Relaxed structures from a DFT study of RuCpEt(CO)2 adsorbed on Si(100)-(2×1), with one OH and one H on each dimer, and every OH on the same side of the row

They can include metastable forms and reference structures, such as a clean host or a free molecule. Learned potentials proposed many of the starting structures, and made any amorphous part.

A slab (C9H34O6RuSi56), relaxed in r2SCAN+rVV10 with the first 32 atoms held:
106
Lattice="10.8715 0 0 0 10.8715 0 0 0 32" pbc="T T F"
H 0.806 0.806 5.006
H 6.239 0.804 5
H 1.912 1.912 5.006
H 7.35 1.914 5
H 3.524 3.524 5.006
H 8.957 3.522 5
H 4.63 4.63 5.006
H 10.068 4.632 5
H 0.804 6.239 5
H 6.242 6.242 5.006
H 7.348 7.348 5.006
H 1.914 7.35 5
H 3.522 8.957 5
H 8.959 8.959 5.006
H 4.632 10.068 5
H 10.066 10.066 5.006
Si 0 0 5.928
Si 5.436 0 5.928
Si 2.718 2.718 5.928
Si 8.154 2.718 5.928
Si 0 5.436 5.928
Si 5.436 5.436 5.928
Si 2.718 8.154 5.928
Si 8.154 8.154 5.928
Si 4.077 1.359 7.287
Si 9.513 1.359 7.287
Si 1.359 4.077 7.287
Si 6.795 4.077 7.287
Si 4.077 6.795 7.287
Si 9.513 6.795 7.287
Si 1.359 9.513 7.287
Si 6.795 9.513 7.287
Si 8.133 0.026 8.642
Si 5.464 2.703 8.644
Si 10.849 2.737 8.644
Si 8.171 5.406 8.645
Si 2.697 5.461 8.641
Si 0.028 8.14 8.645
Si 5.412 8.174 8.643
Si 2.732 10.845 8.647
Si 1.346 1.35 9.929
Si 4.084 4.089 9.919
Si 6.783 6.782 9.921
Si 9.526 9.533 9.921
Si 6.803 1.364 10.079
Si 9.509 4.066 10.08
Si 1.37 6.804 10.077
Si 4.071 9.505 10.08
Si 2.747 2.693 11.211
Si 8.184 8.13 11.195
Si 10.859 0.015 11.289
Si 5.42 5.445 11.273
Si 0.012 5.431 11.448
Si 8.164 2.705 11.501
Si 2.726 8.148 11.502
Si 5.441 10.867 11.454
Si 6.885 9.421 12.641
Si 4.017 1.413 12.718
Si 1.445 3.987 12.656
Si 6.725 4.139 12.723
Si 9.461 6.854 12.695
Si 1.293 9.583 12.742
Si 9.571 1.296 12.824
Si 4.139 6.73 12.804
Si 2.223 0.507 13.948
Si 4.936 3.206 13.933
Si 7.659 5.945 13.891
Si 5.981 7.683 13.946
Si 10.37 8.637 13.934
Si 0.54 2.255 13.97
Si 3.192 4.879 13.951
Si 8.622 10.307 13.957
H 2.609 0.148 15.346
H 5.277 2.825 15.338
H 8.043 5.58 15.282
H 10.724 8.253 15.336
O 0.225 2.826 15.504
O 2.575 5.101 15.492
O 5.67 8.205 15.494
O 8.04 10.495 15.508
H 0.879 3.481 15.785
H 6.193 8.975 15.752
H 8.085 0.511 15.884
H 3.225 5.355 16.158
O 8.031 2.397 16.267
H 10.34 5.645 16.435
C 8.004 3.304 16.982
H 8.569 7.557 17.072
O 5.168 5.343 17.154
C 9.915 5.817 17.412
C 6.242 5.131 17.523
C 8.981 6.821 17.747
Ru 7.97 4.784 18.074
C 10.184 5.05 18.593
H 10.862 4.213 18.663
C 8.665 6.689 19.14
H 6.518 2.775 19.21
C 7.148 3.555 19.639
C 9.426 5.607 19.653
H 7.995 7.32 19.701
H 8.01 3.058 20.09
H 5.479 4.81 20.241
C 6.364 4.342 20.675
H 9.395 5.239 20.667
H 6.958 5.137 21.131
H 6.023 3.687 21.486

A slab (C9H34O6RuSi56), relaxed in r2SCAN+rVV10 with the first 32 atoms held:
106
Lattice="10.8715 0 0 0 10.8715 0 0 0 32" pbc="T T F"
H 0.806 0.806 5.006
H 6.239 0.804 5
H 1.912 1.912 5.006
H 7.35 1.914 5
H 3.524 3.524 5.006
H 8.957 3.522 5
H 4.63 4.63 5.006
H 10.068 4.632 5
H 0.804 6.239 5
H 6.242 6.242 5.006
H 7.348 7.348 5.006
H 1.914 7.35 5
H 3.522 8.957 5
H 8.959 8.959 5.006
H 4.632 10.068 5
H 10.066 10.066 5.006
Si 0 0 5.928
Si 5.436 0 5.928
Si 2.718 2.718 5.928
Si 8.154 2.718 5.928
Si 0 5.436 5.928
Si 5.436 5.436 5.928
Si 2.718 8.154 5.928
Si 8.154 8.154 5.928
Si 4.077 1.359 7.287
Si 9.513 1.359 7.287
Si 1.359 4.077 7.287
Si 6.795 4.077 7.287
Si 4.077 6.795 7.287
Si 9.513 6.795 7.287
Si 1.359 9.513 7.287
Si 6.795 9.513 7.287
Si 8.132 0.027 8.643
Si 5.461 2.705 8.645
Si 10.847 2.74 8.643
Si 8.166 5.411 8.644
Si 2.699 5.459 8.645
Si 0.031 8.136 8.642
Si 5.411 8.175 8.645
Si 2.736 10.842 8.642
Si 1.351 1.347 9.915
Si 4.087 4.09 9.93
Si 6.777 6.783 9.927
Si 9.524 9.523 9.914
Si 6.799 1.369 10.079
Si 9.504 4.074 10.077
Si 1.37 6.802 10.081
Si 4.071 9.506 10.082
Si 2.744 2.685 11.207
Si 8.183 8.128 11.199
Si 10.868 0.004 11.263
Si 5.424 5.444 11.293
Si 5.436 0.002 11.456
Si 8.153 2.721 11.496
Si 0.004 5.433 11.452
Si 2.728 8.146 11.505
Si 1.437 3.978 12.643
Si 6.878 9.42 12.639
Si 4.018 1.421 12.726
Si 9.451 6.853 12.709
Si 1.295 9.585 12.737
Si 9.576 1.296 12.768
Si 6.727 4.149 12.758
Si 4.133 6.727 12.821
Si 2.22 0.511 13.943
Si 0.521 2.24 13.946
Si 10.359 8.655 13.92
Si 8.62 10.335 13.918
Si 4.929 3.212 13.957
Si 3.162 4.872 13.955
Si 7.671 5.947 13.952
Si 5.981 7.687 13.954
H 2.592 0.151 15.346
H 8.096 5.596 15.337
H 10.691 8.297 15.332
H 5.275 2.821 15.357
O 2.434 5.076 15.438
O 7.99 10.608 15.446
O 0.106 2.734 15.476
O 5.626 8.281 15.472
H 0.693 3.408 15.841
H 2.846 8.04 15.788
H 6.244 8.968 15.754
H 8.516 0.281 16.039
H 2.926 5.477 16.176
C 2.647 8.135 16.845
O 5.866 5.486 17.008
H 0.766 6.978 17.124
C 4.95 5.951 17.53
H 4.359 9.394 17.542
C 1.552 7.582 17.55
C 3.456 8.856 17.781
Ru 3.453 6.643 18.375
C 2.848 4.932 18.737
O 2.446 3.874 18.949
C 1.675 7.957 18.929
C 2.843 8.754 19.053
H 0.988 7.703 19.72
H 3.224 9.176 19.97
H 5.276 5.658 20.161
C 4.6 6.512 20.204
H 5.219 7.412 20.206
H 3.141 5.519 21.474
C 3.741 6.432 21.453
H 3.051 7.273 21.541
H 4.367 6.431 22.353

A slab (C9H34O6RuSi56), relaxed in r2SCAN+rVV10 with the first 32 atoms held:
106
Lattice="10.8715 0 0 0 10.8715 0 0 0 32" pbc="T T F"
H 0.806 0.806 5.006
H 6.239 0.804 5
H 1.912 1.912 5.006
H 7.35 1.914 5
H 3.524 3.524 5.006
H 8.957 3.522 5
H 4.63 4.63 5.006
H 10.068 4.632 5
H 0.804 6.239 5
H 6.242 6.242 5.006
H 7.348 7.348 5.006
H 1.914 7.35 5
H 3.522 8.957 5
H 8.959 8.959 5.006
H 4.632 10.068 5
H 10.066 10.066 5.006
Si 0 0 5.928
Si 5.436 0 5.928
Si 2.718 2.718 5.928
Si 8.154 2.718 5.928
Si 0 5.436 5.928
Si 5.436 5.436 5.928
Si 2.718 8.154 5.928
Si 8.154 8.154 5.928
Si 4.077 1.359 7.287
Si 9.513 1.359 7.287
Si 1.359 4.077 7.287
Si 6.795 4.077 7.287
Si 4.077 6.795 7.287
Si 9.513 6.795 7.287
Si 1.359 9.513 7.287
Si 6.795 9.513 7.287
Si 8.131 0.023 8.642
Si 5.456 2.699 8.643
Si 10.85 2.74 8.644
Si 8.172 5.418 8.646
Si 2.695 5.459 8.643
Si 0.023 8.13 8.642
Si 5.413 8.176 8.645
Si 2.743 10.848 8.644
Si 1.363 1.359 9.92
Si 4.073 4.079 9.923
Si 6.79 6.797 9.931
Si 9.512 9.512 9.916
Si 6.793 1.359 10.075
Si 9.514 4.08 10.077
Si 1.362 6.796 10.08
Si 4.078 9.51 10.084
Si 2.727 2.708 11.244
Si 5.431 5.431 11.249
Si 8.163 8.153 11.242
Si 0.016 10.855 11.232
Si 8.157 2.715 11.467
Si 0.007 5.434 11.476
Si 2.725 8.145 11.485
Si 5.443 10.869 11.478
Si 9.588 1.276 12.698
Si 4.016 1.422 12.73
Si 1.431 3.998 12.725
Si 6.727 4.137 12.719
Si 4.138 6.711 12.748
Si 9.453 6.864 12.724
Si 6.87 9.44 12.728
Si 1.296 9.574 12.73
Si 2.22 0.498 13.939
Si 0.495 2.197 13.931
Si 4.944 3.212 13.944
Si 7.646 5.943 13.912
Si 5.929 7.652 13.949
Si 10.371 8.657 13.944
Si 8.659 10.374 13.945
Si 3.211 4.905 13.974
H 2.576 0.139 15.345
H 5.321 2.839 15.343
H 8.008 5.567 15.308
H 10.741 8.286 15.345
O 10.809 2.56 15.463
O 2.667 5.226 15.511
O 5.425 8.057 15.476
O 8.179 10.823 15.478
H 8.762 0.584 15.91
H 0.508 3.119 16
H 6.088 8.479 16.035
H 3.344 5.51 16.137
H 8.601 3.714 16.548
H 8.185 7.549 16.532
H 10.298 5.757 16.873
O 5.127 5.465 17.293
C 8.922 4.119 17.494
C 8.052 7.76 17.598
H 9.271 9.539 17.616
C 9.834 5.189 17.666
H 7.128 8.332 17.717
C 6.162 5.651 17.771
H 10.174 8.075 17.981
C 9.216 8.575 18.133
Ru 7.822 5.838 18.558
C 8.529 3.654 18.788
H 7.844 2.845 18.99
C 10.002 5.408 19.064
H 9.113 8.775 19.202
H 10.646 6.141 19.524
C 9.192 4.45 19.751
C 7.076 6.774 19.964
H 9.1 4.356 20.822
O 6.622 7.357 20.848

A slab (C9H34O6RuSi56), relaxed in r2SCAN+rVV10 with the first 32 atoms held:
106
Lattice="10.8715 0 0 0 10.8715 0 0 0 32" pbc="T T F"
H 0.806 0.806 5.006
H 6.239 0.804 5
H 1.912 1.912 5.006
H 7.35 1.914 5
H 3.524 3.524 5.006
H 8.957 3.522 5
H 4.63 4.63 5.006
H 10.068 4.632 5
H 0.804 6.239 5
H 6.242 6.242 5.006
H 7.348 7.348 5.006
H 1.914 7.35 5
H 3.522 8.957 5
H 8.959 8.959 5.006
H 4.632 10.068 5
H 10.066 10.066 5.006
Si 0 0 5.928
Si 5.436 0 5.928
Si 2.718 2.718 5.928
Si 8.154 2.718 5.928
Si 0 5.436 5.928
Si 5.436 5.436 5.928
Si 2.718 8.154 5.928
Si 8.154 8.154 5.928
Si 4.077 1.359 7.287
Si 9.513 1.359 7.287
Si 1.359 4.077 7.287
Si 6.795 4.077 7.287
Si 4.077 6.795 7.287
Si 9.513 6.795 7.287
Si 1.359 9.513 7.287
Si 6.795 9.513 7.287
Si 8.129 0.021 8.643
Si 5.446 2.693 8.645
Si 10.852 2.744 8.646
Si 8.186 5.418 8.642
Si 2.693 5.456 8.646
Si 0.018 8.121 8.642
Si 5.415 8.178 8.643
Si 2.743 10.861 8.644
Si 1.371 1.377 9.928
Si 4.057 4.063 9.931
Si 6.81 6.804 9.915
Si 9.502 9.495 9.914
Si 6.786 1.357 10.075
Si 9.527 4.09 10.084
Si 1.349 6.782 10.085
Si 4.08 9.521 10.074
Si 5.473 5.404 11.197
Si 0.029 10.835 11.194
Si 2.695 2.736 11.303
Si 8.152 8.154 11.272
Si 8.159 2.72 11.447
Si 2.717 8.153 11.45
Si 0.009 5.429 11.523
Si 5.436 10.87 11.49
Si 9.592 1.257 12.62
Si 4.167 6.705 12.624
Si 4.009 1.427 12.744
Si 6.745 4.139 12.717
Si 1.294 9.567 12.718
Si 9.447 6.87 12.756
Si 6.856 9.452 12.771
Si 1.413 4.018 12.852
Si 2.211 0.488 13.937
Si 4.954 3.222 13.935
Si 7.645 5.936 13.945
Si 5.901 7.614 13.916
Si 10.367 8.678 13.948
Si 8.675 10.408 13.937
Si 0.436 2.139 13.951
Si 3.288 4.978 13.953
H 2.561 0.105 15.342
H 5.333 2.873 15.34
O 10.569 2.257 15.439
H 7.969 5.567 15.356
O 5.239 7.885 15.434
H 10.744 8.356 15.356
O 8.277 0.06 15.462
O 3.057 5.559 15.497
H 3.581 6.348 15.691
H 8.836 0.786 15.773
O 0.056 5.6 15.765
H 5.761 8.409 16.048
H 0.135 2.731 16.169
H 2.823 2.627 16.322
C 0.411 5.009 16.687
C 2.654 2.778 17.378
H 3.825 4.635 17.787
H 1.354 1.054 17.933
H 1.623 7.215 17.879
C 1.883 1.948 18.227
C 3.193 3.847 18.16
Ru 0.912 4.025 18.175
C 10.005 3.642 18.515
O 8.906 3.381 18.733
C 1.663 6.923 18.93
H 10.492 6.26 19.076
H 2.68 6.58 19.131
C 0.621 5.87 19.264
C 1.938 2.504 19.547
C 2.756 3.659 19.498
H 1.503 7.828 19.529
H 2.976 4.31 20.33
H 0.664 5.588 20.318
H 1.456 2.102 20.425

A slab (C9H34O6RuSi56), relaxed in r2SCAN+rVV10 with the first 32 atoms held:
106
Lattice="10.8715 0 0 0 10.8715 0 0 0 32" pbc="T T F"
H 0.806 0.806 5.006
H 6.239 0.804 5
H 1.912 1.912 5.006
H 7.35 1.914 5
H 3.524 3.524 5.006
H 8.957 3.522 5
H 4.63 4.63 5.006
H 10.068 4.632 5
H 0.804 6.239 5
H 6.242 6.242 5.006
H 7.348 7.348 5.006
H 1.914 7.35 5
H 3.522 8.957 5
H 8.959 8.959 5.006
H 4.632 10.068 5
H 10.066 10.066 5.006
Si 0 0 5.928
Si 5.436 0 5.928
Si 2.718 2.718 5.928
Si 8.154 2.718 5.928
Si 0 5.436 5.928
Si 5.436 5.436 5.928
Si 2.718 8.154 5.928
Si 8.154 8.154 5.928
Si 4.077 1.359 7.287
Si 9.513 1.359 7.287
Si 1.359 4.077 7.287
Si 6.795 4.077 7.287
Si 4.077 6.795 7.287
Si 9.513 6.795 7.287
Si 1.359 9.513 7.287
Si 6.795 9.513 7.287
Si 8.128 0.025 8.642
Si 5.45 2.697 8.649
Si 10.864 2.736 8.645
Si 8.165 5.425 8.643
Si 2.694 5.458 8.646
Si 0.022 8.125 8.641
Si 5.421 8.162 8.644
Si 2.743 10.862 8.641
Si 1.391 1.381 9.946
Si 4.066 4.076 9.936
Si 9.506 9.505 9.908
Si 9.513 4.084 10.047
Si 6.784 6.785 9.956
Si 4.082 9.512 10.049
Si 6.788 1.36 10.079
Si 1.359 6.791 10.084
Si 0.028 10.848 11.197
Si 2.737 2.745 11.316
Si 5.425 5.399 11.279
Si 8.153 8.16 11.257
Si 8.164 2.735 11.442
Si 10.853 5.426 11.465
Si 2.733 8.168 11.45
Si 5.433 10.846 11.463
Si 9.591 1.27 12.63
Si 4.03 1.393 12.742
Si 6.755 4.139 12.746
Si 4.158 6.754 12.708
Si 9.452 6.869 12.722
Si 1.301 9.58 12.708
Si 1.36 4 12.77
Si 6.867 9.453 12.758
Si 2.209 0.492 13.947
Si 10.381 8.662 13.921
Si 8.698 10.389 13.917
Si 0.436 2.155 13.959
Si 2.776 5.386 14.025
Si 7.675 5.949 13.952
Si 5.935 7.65 13.973
Si 5.474 2.686 14.094
H 6.458 1.745 14.689
O 1.785 6.334 14.933
O 3.666 4.501 15.116
H 2.54 0.079 15.344
H 8.092 5.584 15.337
H 10.712 8.351 15.342
O 8.357 0.004 15.472
O 10.611 2.368 15.451
C 4.39 3.438 15.477
H 2.195 7.032 15.453
O 5.348 8.026 15.485
H 8.976 0.674 15.795
H 5.358 0.098 15.959
H 0.258 2.807 16.143
H 5.964 8.418 16.112
H 6.175 5.285 16.598
C 5.293 0.575 16.926
H 7.188 1.745 17.047
Ru 4.28 2.652 17.204
C 2.551 3.165 17.327
O 1.442 3.517 17.405
C 6.258 1.443 17.499
C 6.099 5.09 17.669
H 3.964 5.293 17.679
H 3.337 10.709 17.712
C 4.223 0.438 17.854
H 6.893 4.385 17.926
C 4.716 4.582 18.027
H 6.319 6.033 18.187
C 5.788 1.821 18.79
C 4.548 1.187 19.023
H 4.594 4.483 19.109
H 6.291 2.492 19.468
H 3.94 1.281 19.909
